Relaxed structures: CaYS2

Films of CaYS2 with (110) faces were cut to different thicknesses. Each has the bulk's composition, and bare surfaces. Indices refer to the conventional cell of the ordered crystal (P4/mmm). On the cubic axes of the simpler crystal in which Ca and Y aren't told apart, (110) is of the type {100}. The in-plane lattice was held at the bulk's, and all atoms relaxed.

The (110) surface of CaYS2 (P4/mmm), 5.5 Å film, relaxed in r2SCAN (VASP):
8
Lattice="5.5967 0 0 0 5.5847 0 0 0 15.7614" pbc="T T F"
S 0 0 6.404
S 2.798 2.792 6.359
Ca 0 2.792 6.548
Y 2.798 0 6.686
Y 2.798 2.792 9.075
Ca 0 0 9.213
S 2.798 0 9.402
S 0 2.792 9.357

The (110) surface of CaYS2 (P4/mmm), 5.5 Å film, relaxed in PBEsol (VASP):
8
Lattice="5.5274 0 0 0 5.5172 0 0 0 15.7614" pbc="T T F"
S 0 0 6.413
S 2.764 2.759 6.372
Ca 0 2.759 6.569
Y 2.764 0 6.7
Y 2.764 2.759 9.061
Ca 0 0 9.192
S 0 2.759 9.348
S 2.764 0 9.39

The (110) surface of CaYS2 (P4/mmm), 8.3 Å film, relaxed in r2SCAN (VASP):
12
Lattice="5.5967 0 0 0 5.5847 0 0 0 18.5228" pbc="T T F"
S 0 0 6.369
S 2.798 2.792 6.397
Ca 0 2.792 6.498
Y 2.798 0 6.654
Ca 0 0 9.261
S 2.798 0 9.261
S 0 2.792 9.261
Y 2.798 2.792 9.261
Y 2.798 0 11.868
Ca 0 2.792 12.025
S 2.798 2.792 12.126
S 0 0 12.154

The (110) surface of CaYS2 (P4/mmm), 8.3 Å film, relaxed in PBEsol (VASP):
12
Lattice="5.5274 0 0 0 5.5172 0 0 0 18.5228" pbc="T T F"
S 0 0 6.399
S 2.764 2.759 6.429
Ca 0 2.759 6.539
Y 2.764 0 6.677
Ca 0 0 9.261
S 2.764 0 9.261
S 0 2.759 9.261
Y 2.764 2.759 9.261
Y 2.764 0 11.846
Ca 0 2.759 11.984
S 0 0 12.124
S 2.764 2.759 12.094

The (110) surface of CaYS2 (P4/mmm), 11.0 Å film, relaxed in r2SCAN (VASP):
16
Lattice="5.5967 0 0 0 5.5847 0 0 0 21.2843" pbc="T T F"
S 0 0 6.368
S 2.798 2.792 6.386
Ca 0 2.792 6.493
Y 2.798 0 6.668
Ca 0 0 9.242
S 0 2.792 9.239
S 2.798 0 9.267
Y 2.798 2.792 9.284
S 0 0 12.045
Y 2.798 0 12
Ca 0 2.792 12.042
S 2.798 2.792 12.017
Y 2.798 2.792 14.617
Ca 0 0 14.791
S 2.798 0 14.898
S 0 2.792 14.916

The (110) surface of CaYS2 (P4/mmm), 11.0 Å film, relaxed in PBEsol (VASP):
16
Lattice="5.5274 0 0 0 5.5172 0 0 0 21.2843" pbc="T T F"
S 0 0 6.412
S 2.764 2.759 6.433
Ca 0 2.759 6.549
Y 2.764 0 6.71
Ca 0 0 9.258
S 2.764 0 9.287
S 0 2.759 9.258
Y 2.764 2.759 9.295
S 0 0 12.026
Y 2.764 0 11.99
Ca 0 2.759 12.026
S 2.764 2.759 11.997
Y 2.764 2.759 14.574
Ca 0 0 14.736
S 2.764 0 14.852
S 0 2.759 14.872
